Relaxed structures from a DFT study of the etch step (*O)2SiF2 + CF2(g) → (*O)SiF2-CF2-*O (CF2 inserting into the Si-O back bond) on α-quartz SiO2(0001) with 9.7 geminal silanols per nm²

They can include metastable forms, forms that only their symmetry keeps from distorting, and reference structures, such as a clean host or a free molecule. Many lattices were held, and may come from another functional. Learned potentials proposed many of the starting structures, and made any amorphous part.

A slab (1 C, 4 F, 26 H, 82 O and 35 Si atoms), relaxed in r2SCAN+rVV10 with the first 56 atoms held:
148
Lattice="12.8783 0 0 -6.4392 11.153 0 0 0 25" pbc="T T F"
O 4.898 0.035 6
H 0.004 0.703 6.009
O 0.299 1.628 6
H 8.283 2.296 6.009
O 8.578 3.221 6
H 3.683 3.89 6.009
O 3.978 4.815 6
H -0.916 5.483 6.009
O -0.621 6.408 6
H 7.363 7.076 6.009
O 7.658 8.001 6
H 2.764 8.669 6.009
O 3.058 9.595 6
H -1.836 10.263 6.009
H 6.634 0.006 6.192
H 2.035 1.599 6.192
H 10.314 3.192 6.192
H 5.714 4.786 6.192
H 1.115 6.379 6.192
H -3.484 7.972 6.192
H 4.794 9.565 6.192
O 7.541 0.274 6.441
O 2.942 1.867 6.441
O -1.658 3.46 6.441
O 6.621 5.053 6.441
O 2.022 6.647 6.441
O -2.578 8.24 6.441
O 5.701 9.833 6.441
Si 4.106 0.968 7.098
Si -0.493 2.562 7.098
Si 7.786 4.155 7.098
Si 3.187 5.748 7.098
Si -1.413 7.341 7.098
Si 6.866 8.935 7.098
Si 2.267 10.528 7.098
O 9.677 0.513 7.697
O 5.077 2.107 7.697
O 0.478 3.7 7.697
O 8.757 5.293 7.697
O 4.157 6.887 7.697
O -0.442 8.48 7.697
O -5.042 10.073 7.697
O -0.869 1.538 8.291
O 7.41 3.131 8.291
O 2.81 4.724 8.291
O -1.789 6.317 8.291
O 6.49 7.911 8.291
O 1.891 9.504 8.291
O -2.709 11.097 8.291
Si 10.744 0.739 8.89
Si 6.144 2.333 8.89
Si 1.545 3.926 8.89
Si -3.054 5.519 8.89
Si 5.225 7.113 8.89
Si 0.625 8.706 8.89
Si -3.974 10.299 8.89
O 6.631 0.91 9.472
O 2.021 2.507 9.485
O 10.296 4.106 9.499
O 5.701 5.687 9.468
O 1.089 7.285 9.492
O -3.49 8.884 9.486
O 4.79 10.471 9.478
O 10.059 1.569 10.09
O 5.471 3.16 10.101
O 0.866 4.76 10.097
O 9.135 6.374 10.092
O 4.552 7.943 10.1
O -0.065 9.531 10.09
O -4.657 11.132 10.096
Si 1.736 1.474 10.698
Si 10.011 3.059 10.7
Si 5.428 4.662 10.684
Si 0.828 6.251 10.707
Si -3.76 7.869 10.714
Si 4.5 9.443 10.69
Si -0.121 11.031 10.675
O 4.847 0.091 11.294
O 0.27 1.685 11.343
O 8.541 3.249 11.342
O 3.971 4.866 11.347
O 3.025 9.657 11.318
O -0.611 6.446 11.415
O 7.703 8.163 11.439
O 7.427 0.086 11.833
O 2.865 1.71 11.833
O -1.741 3.283 11.838
O 6.568 4.913 11.804
O 1.977 6.493 11.82
O -2.599 8.084 11.819
O 5.609 9.682 11.841
Si 2.318 10.576 12.445
Si 4.145 0.959 12.464
Si -0.436 2.589 12.483
Si 7.85 4.19 12.461
Si 3.272 5.793 12.471
Si -1.339 7.375 12.52
Si 6.936 9.082 12.536
O 9.797 0.551 12.933
O 5.228 2.011 13.033
O 0.625 3.686 13.001
O 8.95 5.255 12.965
O 4.342 6.886 12.98
O -0.288 8.469 13.074
O -5.006 10.263 13.114
O 3.693 0.011 13.685
O -0.878 1.716 13.771
O 7.371 3.364 13.761
O 2.829 4.938 13.767
O -1.827 6.544 13.82
O 6.494 8.168 13.81
O 1.94 9.705 13.758
Si 10.724 0.839 14.232
Si 6.156 2.429 14.296
Si 1.586 4.024 14.259
Si -3.031 5.562 14.285
Si 5.246 7.251 14.27
Si 0.714 8.804 14.297
Si -3.988 10.418 14.423
F -3.602 8.869 14.687
O 2.208 2.682 14.924
O -2.256 4.305 14.937
O 4.954 10.683 14.902
O 6.959 1.206 14.994
O 5.87 5.923 14.986
O 1.451 7.539 14.985
H 10.213 3.436 15.141
H 4.513 9.825 15.081
H 6.586 0.326 15.2
H 3.141 2.755 15.194
H 6.83 5.944 15.159
H 1.047 6.66 15.156
H 8.869 1.556 15.268
O 9.831 1.732 15.274
O 5.204 3.225 15.347
H 5.292 4.198 15.325
H -0.261 4.73 15.299
O 0.692 4.935 15.291
H -4.065 7.222 15.316
H 3.349 7.865 15.289
O 4.298 8.099 15.297
O 8.85 6.257 15.381
O -0.095 9.74 15.378
H -1.021 9.539 15.553
C -5.484 10.748 15.725
F -3.402 10.897 15.953
F 0.586 0.716 16.192
F 7.038 9.799 16.514

A slab (1 C, 4 F, 26 H, 82 O and 35 Si atoms), relaxed in r2SCAN+rVV10 with the first 56 atoms held:
148
Lattice="12.8783 0 0 -6.4392 11.153 0 0 0 25" pbc="T T F"
O 4.898 0.035 6
H 0.004 0.703 6.009
O 0.299 1.628 6
H 8.283 2.296 6.009
O 8.578 3.221 6
H 3.683 3.89 6.009
O 3.978 4.815 6
H -0.916 5.483 6.009
O -0.621 6.408 6
H 7.363 7.076 6.009
O 7.658 8.001 6
H 2.764 8.669 6.009
O 3.058 9.595 6
H -1.836 10.263 6.009
H 6.634 0.006 6.192
H 2.035 1.599 6.192
H 10.314 3.192 6.192
H 5.714 4.786 6.192
H 1.115 6.379 6.192
H -3.484 7.972 6.192
H 4.794 9.565 6.192
O 7.541 0.274 6.441
O 2.942 1.867 6.441
O -1.658 3.46 6.441
O 6.621 5.053 6.441
O 2.022 6.647 6.441
O -2.578 8.24 6.441
O 5.701 9.833 6.441
Si 4.106 0.968 7.098
Si -0.493 2.562 7.098
Si 7.786 4.155 7.098
Si 3.187 5.748 7.098
Si -1.413 7.341 7.098
Si 6.866 8.935 7.098
Si 2.267 10.528 7.098
O 9.677 0.513 7.697
O 5.077 2.107 7.697
O 0.478 3.7 7.697
O 8.757 5.293 7.697
O 4.157 6.887 7.697
O -0.442 8.48 7.697
O -5.042 10.073 7.697
O -0.869 1.538 8.291
O 7.41 3.131 8.291
O 2.81 4.724 8.291
O -1.789 6.317 8.291
O 6.49 7.911 8.291
O 1.891 9.504 8.291
O -2.709 11.097 8.291
Si 10.744 0.739 8.89
Si 6.144 2.333 8.89
Si 1.545 3.926 8.89
Si -3.054 5.519 8.89
Si 5.225 7.113 8.89
Si 0.625 8.706 8.89
Si -3.974 10.299 8.89
O 6.674 0.911 9.44
O 10.288 4.106 9.494
O 5.69 5.685 9.474
O 1.098 7.289 9.487
O -3.473 8.892 9.491
O 4.809 10.478 9.484
O 2.021 2.527 9.552
O 10.058 1.574 10.089
O 5.462 3.151 10.098
O 0.83 4.765 10.073
O 9.14 6.39 10.094
O 4.539 7.946 10.091
O -0.087 9.53 10.077
O -4.658 11.133 10.096
Si -0.124 11.038 10.631
Si 1.716 1.46 10.737
Si 10.018 3.064 10.703
Si 5.407 4.652 10.684
Si 0.792 6.251 10.686
Si -3.754 7.884 10.722
Si 4.478 9.445 10.682
O 4.829 0.178 11.179
O 3.934 4.838 11.322
O 2.992 9.693 11.262
O 0.247 1.642 11.379
O 8.549 3.266 11.352
O -0.65 6.481 11.372
O 7.71 8.229 11.431
O 7.364 0.064 11.84
O -1.715 3.308 11.815
O 6.545 4.908 11.803
O 1.92 6.458 11.822
O 2.813 1.622 11.93
O -2.621 8.101 11.859
O 5.558 9.64 11.871
Si 4.224 1.019 12.411
Si 2.283 10.575 12.418
Si -0.468 2.554 12.516
Si 7.846 4.215 12.458
Si 3.215 5.746 12.451
Si -1.346 7.376 12.526
Si 6.843 8.973 12.574
O 9.698 0.592 12.915
O 5.246 2.159 12.914
O 8.924 5.302 12.955
O 4.261 6.847 12.965
O 0.634 3.592 13.068
O -0.29 8.461 13.092
O -5.157 10.132 13.334
O 4.096 0.003 13.673
O 6.442 7.932 13.728
O 1.953 9.641 13.698
O 11.874 1.718 13.774
O 7.379 3.406 13.778
O 2.8 4.902 13.756
O -1.802 6.494 13.797
Si 10.614 0.831 14.243
Si 6.148 2.459 14.24
Si 1.581 3.995 14.316
Si -3.048 5.577 14.28
Si 5.154 7.144 14.276
Si 0.741 8.768 14.297
C -4.903 10.413 14.661
O 6.92 1.179 14.862
O -2.325 4.301 14.944
Si -3.041 10.441 14.9
O 4.778 10.644 14.868
F 0.936 0.411 14.999
O 5.754 5.809 15.006
O 1.422 7.5 15.029
F -2.674 8.899 14.973
O 2.273 2.759 15.087
H 10.136 3.431 15.139
H 1.028 6.598 15.137
H 4.339 9.807 15.096
H 6.531 0.338 15.163
H 6.713 5.843 15.168
H 8.769 1.572 15.254
O 9.729 1.748 15.275
H 3.221 2.876 15.284
O 5.186 3.176 15.336
H 5.241 4.156 15.328
H -0.294 4.753 15.285
O 0.659 4.952 15.287
H 3.288 7.779 15.303
O 4.239 8.006 15.31
O 8.853 6.308 15.368
H -4.073 7.27 15.352
O -0.018 9.722 15.408
F -5.416 9.454 15.514
H -0.194 9.335 16.27
F -2.597 11.081 16.267

A slab (1 C, 4 F, 26 H, 82 O and 35 Si atoms), relaxed in r2SCAN+rVV10 with the first 56 atoms held:
148
Lattice="12.8783 0 0 -6.4392 11.153 0 0 0 25" pbc="T T F"
O 4.898 0.035 6
H 0.004 0.703 6.009
O 0.299 1.628 6
H 8.283 2.296 6.009
O 8.578 3.221 6
H 3.683 3.89 6.009
O 3.978 4.815 6
H -0.916 5.483 6.009
O -0.621 6.408 6
H 7.363 7.076 6.009
O 7.658 8.001 6
H 2.764 8.669 6.009
O 3.058 9.595 6
H -1.836 10.263 6.009
H 6.634 0.006 6.192
H 2.035 1.599 6.192
H 10.314 3.192 6.192
H 5.714 4.786 6.192
H 1.115 6.379 6.192
H -3.484 7.972 6.192
H 4.794 9.565 6.192
O 7.541 0.274 6.441
O 2.942 1.867 6.441
O -1.658 3.46 6.441
O 6.621 5.053 6.441
O 2.022 6.647 6.441
O -2.578 8.24 6.441
O 5.701 9.833 6.441
Si 4.106 0.968 7.098
Si -0.493 2.562 7.098
Si 7.786 4.155 7.098
Si 3.187 5.748 7.098
Si -1.413 7.341 7.098
Si 6.866 8.935 7.098
Si 2.267 10.528 7.098
O 9.677 0.513 7.697
O 5.077 2.107 7.697
O 0.478 3.7 7.697
O 8.757 5.293 7.697
O 4.157 6.887 7.697
O -0.442 8.48 7.697
O -5.042 10.073 7.697
O -0.869 1.538 8.291
O 7.41 3.131 8.291
O 2.81 4.724 8.291
O -1.789 6.317 8.291
O 6.49 7.911 8.291
O 1.891 9.504 8.291
O -2.709 11.097 8.291
Si 10.744 0.739 8.89
Si 6.144 2.333 8.89
Si 1.545 3.926 8.89
Si -3.054 5.519 8.89
Si 5.225 7.113 8.89
Si 0.625 8.706 8.89
Si -3.974 10.299 8.89
O 6.638 0.911 9.466
O 2.032 2.514 9.5
O 10.297 4.103 9.494
O 5.7 5.692 9.483
O 1.087 7.287 9.495
O -3.495 8.883 9.489
O 4.792 10.47 9.468
O 10.054 1.57 10.089
O 5.472 3.159 10.102
O 0.852 4.763 10.09
O 9.146 6.367 10.097
O 4.533 7.943 10.089
O -0.062 9.538 10.09
O -4.653 11.132 10.095
Si 1.731 1.472 10.699
Si 10.011 3.062 10.7
Si 5.427 4.659 10.696
Si 0.813 6.253 10.708
Si -3.767 7.861 10.712
Si 4.482 9.443 10.676
Si -0.103 11.037 10.674
O 4.863 0.115 11.293
O 0.263 1.674 11.334
O 3.015 9.68 11.304
O 8.552 3.278 11.356
O 3.964 4.851 11.353
O -0.626 6.47 11.414
O 7.67 8.112 11.402
O 7.436 0.11 11.835
O -1.736 3.278 11.834
O 6.56 4.903 11.823
O 1.964 6.478 11.823
O -2.625 8.104 11.835
O 5.596 9.669 11.823
O 2.846 1.681 11.861
Si 4.175 0.993 12.457
Si -0.439 2.577 12.48
Si 7.858 4.21 12.484
Si 3.263 5.786 12.472
Si -1.344 7.408 12.527
Si 6.892 9.008 12.505
Si 2.329 10.594 12.451
O 9.808 0.563 12.948
O 5.221 2.074 13.02
O 0.641 3.67 12.976
O 8.938 5.292 12.998
O 4.336 6.87 12.982
O -4.999 10.182 13.04
O -0.285 8.505 13.057
O 3.773 0.045 13.717
O 1.942 9.707 13.745
O -0.848 1.696 13.77
O 7.401 3.353 13.775
O 2.815 4.93 13.773
O -1.825 6.586 13.831
O 6.472 8.143 13.796
Si -3.958 10.408 14.23
Si 10.747 0.826 14.254
Si 6.171 2.44 14.287
Si 1.549 4.053 14.257
Si -2.999 5.564 14.299
Si 5.247 7.208 14.286
Si 0.713 8.821 14.3
O -2.111 4.305 14.824
F -3.495 9.05 14.877
O 4.939 10.673 14.927
O 6.931 1.2 14.99
O 2.293 2.798 14.983
O 6.016 5.953 14.954
O 1.424 7.524 14.962
H 10.35 3.463 15.112
H 0.996 6.655 15.122
H 4.5 9.829 15.139
H 6.548 0.327 15.219
H -0.343 4.745 15.201
H 5.604 5.095 15.178
H 8.921 1.608 15.288
O 9.881 1.775 15.275
H 1.797 2.051 15.339
H 4.298 3.153 15.288
O 5.255 3.331 15.312
O 0.618 4.938 15.265
H 8.015 6.22 15.344
H 3.342 7.818 15.284
O 4.293 8.034 15.324
F 1.805 0.081 15.4
O -0.069 9.737 15.4
O 8.974 6.167 15.492
H -0.714 9.258 15.972
C -1.809 7.979 16.998
F -1.497 6.727 17.134
F -2.89 8.161 17.676

A slab (1 C, 4 F, 26 H, 82 O and 35 Si atoms), relaxed in r2SCAN+rVV10 with the first 56 atoms held:
148
Lattice="12.8783 0 0 -6.4392 11.153 0 0 0 25" pbc="T T F"
O 4.898 0.035 6
H 0.004 0.703 6.009
O 0.299 1.628 6
H 8.283 2.296 6.009
O 8.578 3.221 6
H 3.683 3.89 6.009
O 3.978 4.815 6
H -0.916 5.483 6.009
O -0.621 6.408 6
H 7.363 7.076 6.009
O 7.658 8.001 6
H 2.764 8.669 6.009
O 3.058 9.595 6
H -1.836 10.263 6.009
H 6.634 0.006 6.192
H 2.035 1.599 6.192
H 10.314 3.192 6.192
H 5.714 4.786 6.192
H 1.115 6.379 6.192
H -3.484 7.972 6.192
H 4.794 9.565 6.192
O 7.541 0.274 6.441
O 2.942 1.867 6.441
O -1.658 3.46 6.441
O 6.621 5.053 6.441
O 2.022 6.647 6.441
O -2.578 8.24 6.441
O 5.701 9.833 6.441
Si 4.106 0.968 7.098
Si -0.493 2.562 7.098
Si 7.786 4.155 7.098
Si 3.187 5.748 7.098
Si -1.413 7.341 7.098
Si 6.866 8.935 7.098
Si 2.267 10.528 7.098
O 9.677 0.513 7.697
O 5.077 2.107 7.697
O 0.478 3.7 7.697
O 8.757 5.293 7.697
O 4.157 6.887 7.697
O -0.442 8.48 7.697
O -5.042 10.073 7.697
O -0.869 1.538 8.291
O 7.41 3.131 8.291
O 2.81 4.724 8.291
O -1.789 6.317 8.291
O 6.49 7.911 8.291
O 1.891 9.504 8.291
O -2.709 11.097 8.291
Si 10.744 0.739 8.89
Si 6.144 2.333 8.89
Si 1.545 3.926 8.89
Si -3.054 5.519 8.89
Si 5.225 7.113 8.89
Si 0.625 8.706 8.89
Si -3.974 10.299 8.89
O 6.645 0.913 9.465
O 2.032 2.512 9.494
O 10.294 4.104 9.497
O 5.698 5.688 9.475
O 1.084 7.285 9.494
O -3.501 8.881 9.487
O 4.793 10.473 9.478
O 10.052 1.571 10.088
O 5.472 3.159 10.104
O 0.852 4.761 10.091
O 9.142 6.365 10.095
O 4.543 7.945 10.094
O -0.058 9.539 10.091
O -4.648 11.132 10.099
Si 1.736 1.474 10.697
Si 10.011 3.062 10.704
Si 5.431 4.661 10.693
Si 0.81 6.251 10.707
Si -3.771 7.858 10.709
Si 4.496 9.445 10.688
Si -0.094 11.038 10.673
O 4.872 0.122 11.289
O 0.271 1.675 11.339
O 3.03 9.674 11.325
O 8.553 3.274 11.366
O 3.968 4.857 11.353
O -0.629 6.464 11.412
O 7.668 8.101 11.405
O 7.446 0.105 11.834
O -1.731 3.276 11.833
O 6.569 4.914 11.812
O 1.961 6.481 11.819
O -2.627 8.103 11.827
O 5.616 9.669 11.831
O 2.856 1.694 11.851
Si 4.185 1.007 12.445
Si -0.433 2.58 12.483
Si 7.863 4.224 12.483
Si 3.264 5.793 12.468
Si -1.352 7.4 12.521
Si 6.903 8.993 12.519
Si 2.337 10.595 12.461
O 9.812 0.566 12.958
O 5.237 2.088 13.004
O 0.645 3.677 12.976
O 8.95 5.301 12.988
O 4.328 6.885 12.977
O -0.298 8.508 13.043
O -4.965 10.141 13.068
O 3.783 0.067 13.708
O -0.839 1.698 13.772
O 7.39 3.388 13.784
O 2.819 4.939 13.77
O -1.83 6.596 13.834
O 6.473 8.125 13.804
O 1.94 9.71 13.757
Si 10.758 0.83 14.261
Si 6.18 2.442 14.278
Si 1.552 4.064 14.257
Si -3.002 5.57 14.306
Si 5.235 7.205 14.288
Si 0.699 8.822 14.282
Si -3.933 10.427 14.251
O -2.103 4.311 14.815
O 5.987 5.935 14.95
F -3.4 9.117 14.946
O 4.95 10.673 14.926
O 6.976 1.211 14.96
O 2.306 2.813 14.979
O 1.416 7.54 14.959
H 10.36 3.474 15.118
H 4.507 9.834 15.149
H 6.59 0.338 15.184
H 4.273 3.131 15.231
H -0.341 4.751 15.204
H 5.565 5.092 15.198
H 0.984 6.68 15.15
H 8.933 1.614 15.288
O 9.893 1.777 15.284
O 5.233 3.265 15.337
O 0.621 4.946 15.266
H 7.995 6.192 15.341
H 3.335 7.828 15.287
O 4.288 8.035 15.329
F 1.788 0.114 15.385
H 1.819 2.067 15.35
O -0.107 9.757 15.362
O 8.953 6.146 15.491
H -1.043 9.58 15.516
C 4.478 0.722 17.01
F 3.516 1.459 17.494
F 5.472 0.879 17.833

A slab (1 C, 4 F, 26 H, 82 O and 35 Si atoms), relaxed in r2SCAN+rVV10 with the first 56 atoms held:
148
Lattice="12.8783 0 0 -6.4392 11.153 0 0 0 25" pbc="T T F"
O 4.898 0.035 6
H 0.004 0.703 6.009
O 0.299 1.628 6
H 8.283 2.296 6.009
O 8.578 3.221 6
H 3.683 3.89 6.009
O 3.978 4.815 6
H -0.916 5.483 6.009
O -0.621 6.408 6
H 7.363 7.076 6.009
O 7.658 8.001 6
H 2.764 8.669 6.009
O 3.058 9.595 6
H -1.836 10.263 6.009
H 6.634 0.006 6.192
H 2.035 1.599 6.192
H 10.314 3.192 6.192
H 5.714 4.786 6.192
H 1.115 6.379 6.192
H -3.484 7.972 6.192
H 4.794 9.565 6.192
O 7.541 0.274 6.441
O 2.942 1.867 6.441
O -1.658 3.46 6.441
O 6.621 5.053 6.441
O 2.022 6.647 6.441
O -2.578 8.24 6.441
O 5.701 9.833 6.441
Si 4.106 0.968 7.098
Si -0.493 2.562 7.098
Si 7.786 4.155 7.098
Si 3.187 5.748 7.098
Si -1.413 7.341 7.098
Si 6.866 8.935 7.098
Si 2.267 10.528 7.098
O 9.677 0.513 7.697
O 5.077 2.107 7.697
O 0.478 3.7 7.697
O 8.757 5.293 7.697
O 4.157 6.887 7.697
O -0.442 8.48 7.697
O -5.042 10.073 7.697
O -0.869 1.538 8.291
O 7.41 3.131 8.291
O 2.81 4.724 8.291
O -1.789 6.317 8.291
O 6.49 7.911 8.291
O 1.891 9.504 8.291
O -2.709 11.097 8.291
Si 10.744 0.739 8.89
Si 6.144 2.333 8.89
Si 1.545 3.926 8.89
Si -3.054 5.519 8.89
Si 5.225 7.113 8.89
Si 0.625 8.706 8.89
Si -3.974 10.299 8.89
O 6.636 0.909 9.465
O 2.036 2.514 9.499
O 10.297 4.104 9.494
O 5.71 5.696 9.487
O 1.094 7.282 9.481
O -3.499 8.88 9.484
O 4.788 10.477 9.486
O 10.044 1.581 10.084
O 5.483 3.165 10.107
O 0.838 4.754 10.082
O 9.144 6.364 10.099
O 4.531 7.947 10.086
O -0.059 9.534 10.092
O -4.649 11.129 10.098
Si 1.734 1.471 10.696
Si 10.015 3.072 10.709
Si 5.44 4.665 10.704
Si 0.792 6.247 10.684
Si -3.779 7.859 10.706
Si 4.482 9.441 10.689
Si -0.101 11.035 10.673
O 4.862 0.106 11.289
O 0.268 1.666 11.331
O 3.967 4.863 11.342
O 3.015 9.671 11.323
O 8.58 3.327 11.403
O -0.661 6.473 11.35
O 7.655 8.105 11.389
O 7.438 0.109 11.834
O -1.715 3.281 11.825
O 6.565 4.917 11.838
O 1.922 6.456 11.82
O -2.645 8.109 11.837
O 5.597 9.66 11.839
O 2.847 1.676 11.86
Si 4.178 0.989 12.449
Si -0.428 2.573 12.479
Si 7.861 4.245 12.534
Si 3.242 5.79 12.452
Si -1.352 7.395 12.488
Si 6.882 8.972 12.516
Si 2.326 10.595 12.461
O 4.27 6.924 12.941
O 9.808 0.56 12.957
O 5.228 2.064 13.01
O 0.66 3.66 12.97
O -0.278 8.492 12.999
O 8.902 5.339 13.103
O -4.993 10.121 13.082
O 3.775 0.039 13.711
O -0.834 1.682 13.762
O 7.386 3.351 13.793
O 2.829 4.927 13.76
O -1.789 6.57 13.797
O 6.456 8.078 13.784
O 1.924 9.717 13.761
Si -3.944 10.398 14.246
Si 10.765 0.813 14.253
Si 6.166 2.425 14.289
Si 1.565 4.05 14.25
Si -2.94 5.558 14.348
Si 5.195 7.176 14.253
Si 0.698 8.794 14.256
O -2.047 4.255 14.747
O 5.867 5.877 14.906
O 1.42 7.514 14.929
F -3.414 9.076 14.931
O 4.961 10.653 14.908
O 6.941 1.179 14.971
O 2.309 2.792 14.976
H 10.407 3.438 15.088
H 5.449 5.028 15.143
H 0.992 6.65 15.118
H 4.518 9.809 15.116
H 6.544 0.314 15.191
H -0.328 4.724 15.191
H 8.95 1.602 15.301
O 9.911 1.752 15.292
H 4.263 3.069 15.281
O 5.217 3.259 15.329
O 0.633 4.929 15.261
H 3.341 7.835 15.306
O 4.293 8.047 15.311
O -0.147 9.693 15.344
F 1.821 0.077 15.411
H 1.802 2.065 15.356
H -1.032 9.38 15.559
O 9.229 6.074 15.684
H 8.484 6.695 15.77
F 6.828 9.1 16.829
C 7.177 7.85 16.887
F 6.498 7.344 17.871

A slab (1 C, 4 F, 26 H, 82 O and 35 Si atoms), relaxed in r2SCAN+rVV10 with the first 56 atoms held:
148
Lattice="12.8783 0 0 -6.4392 11.153 0 0 0 25" pbc="T T F"
O 4.898 0.035 6
H 0.004 0.703 6.009
O 0.299 1.628 6
H 8.283 2.296 6.009
O 8.578 3.221 6
H 3.683 3.89 6.009
O 3.978 4.815 6
H -0.916 5.483 6.009
O -0.621 6.408 6
H 7.363 7.076 6.009
O 7.658 8.001 6
H 2.764 8.669 6.009
O 3.058 9.595 6
H -1.836 10.263 6.009
H 6.634 0.006 6.192
H 2.035 1.599 6.192
H 10.314 3.192 6.192
H 5.714 4.786 6.192
H 1.115 6.379 6.192
H -3.484 7.972 6.192
H 4.794 9.565 6.192
O 7.541 0.274 6.441
O 2.942 1.867 6.441
O -1.658 3.46 6.441
O 6.621 5.053 6.441
O 2.022 6.647 6.441
O -2.578 8.24 6.441
O 5.701 9.833 6.441
Si 4.106 0.968 7.098
Si -0.493 2.562 7.098
Si 7.786 4.155 7.098
Si 3.187 5.748 7.098
Si -1.413 7.341 7.098
Si 6.866 8.935 7.098
Si 2.267 10.528 7.098
O 9.677 0.513 7.697
O 5.077 2.107 7.697
O 0.478 3.7 7.697
O 8.757 5.293 7.697
O 4.157 6.887 7.697
O -0.442 8.48 7.697
O -5.042 10.073 7.697
O -0.869 1.538 8.291
O 7.41 3.131 8.291
O 2.81 4.724 8.291
O -1.789 6.317 8.291
O 6.49 7.911 8.291
O 1.891 9.504 8.291
O -2.709 11.097 8.291
Si 10.744 0.739 8.89
Si 6.144 2.333 8.89
Si 1.545 3.926 8.89
Si -3.054 5.519 8.89
Si 5.225 7.113 8.89
Si 0.625 8.706 8.89
Si -3.974 10.299 8.89
O 6.628 0.911 9.474
O 2.026 2.507 9.485
O 10.3 4.104 9.495
O 5.702 5.69 9.474
O 1.078 7.284 9.495
O -3.504 8.879 9.486
O 4.792 10.47 9.472
O 10.062 1.567 10.091
O 5.469 3.163 10.099
O 0.86 4.758 10.095
O 9.139 6.364 10.094
O 4.551 7.947 10.099
O -0.065 9.539 10.09
O -4.642 11.133 10.103
Si 1.745 1.479 10.7
Si 10.024 3.059 10.7
Si 5.434 4.663 10.692
Si 0.817 6.248 10.709
Si -3.766 7.856 10.708
Si 4.508 9.448 10.689
Si -0.101 11.035 10.684
O 4.877 0.11 11.336
O 8.553 3.25 11.341
O 3.048 9.673 11.34
O 0.288 1.678 11.358
O 3.978 4.869 11.357
O -0.626 6.441 11.417
O 7.682 8.1 11.425
O 7.455 0.101 11.828
O 2.881 1.718 11.831
O -1.722 3.28 11.83
O 6.582 4.909 11.805
O 1.971 6.491 11.815
O -2.61 8.099 11.814
O 5.639 9.688 11.822
Si 4.201 1.05 12.462
Si -0.424 2.587 12.496
Si 7.876 4.202 12.458
Si 3.269 5.801 12.473
Si -1.343 7.39 12.514
Si 6.92 9.016 12.52
Si 2.342 10.6 12.464
O 8.986 5.268 12.939
O 9.805 0.579 12.963
O 5.268 2.124 12.994
O 0.636 3.693 12.997
O 4.334 6.9 12.977
O -0.273 8.485 13.03
O -4.933 10.154 13.068
O 3.773 0.166 13.764
O -0.862 1.718 13.78
O 7.419 3.396 13.781
O 2.822 4.958 13.774
O -1.837 6.601 13.837
O 6.468 8.165 13.815
O 1.938 9.724 13.765
Si -3.866 10.379 14.235
Si 10.74 0.856 14.271
Si 6.186 2.478 14.295
Si 1.571 4.055 14.27
Si -3.035 5.598 14.278
Si 5.22 7.25 14.288
Si 0.711 8.813 14.274
F -3.178 9.016 14.692
O -2.209 4.367 14.931
O 6.942 1.211 14.959
O 2.183 2.737 14.975
O 5.874 5.93 14.989
O 1.435 7.547 14.968
O 4.917 10.699 14.953
H 6.849 5.96 15.089
H 1.025 6.665 15.133
H 6.549 0.34 15.163
H 3.112 2.809 15.249
H 10.266 3.496 15.151
H 4.462 9.863 15.155
H 8.9 1.624 15.284
O 9.857 1.807 15.278
H 5.318 4.233 15.332
H -0.299 4.775 15.261
O 0.654 4.988 15.262
O 8.723 6.223 15.278
H 3.306 7.843 15.278
O 4.258 8.061 15.323
O -0.15 9.725 15.34
O 5.243 3.257 15.362
H -1.079 9.482 15.425
F -4.541 10.904 15.552
H 8.849 6.93 15.938
F 6.763 8.654 16.981
C 8.015 8.391 17.178
F -4.484 9.172 18.141
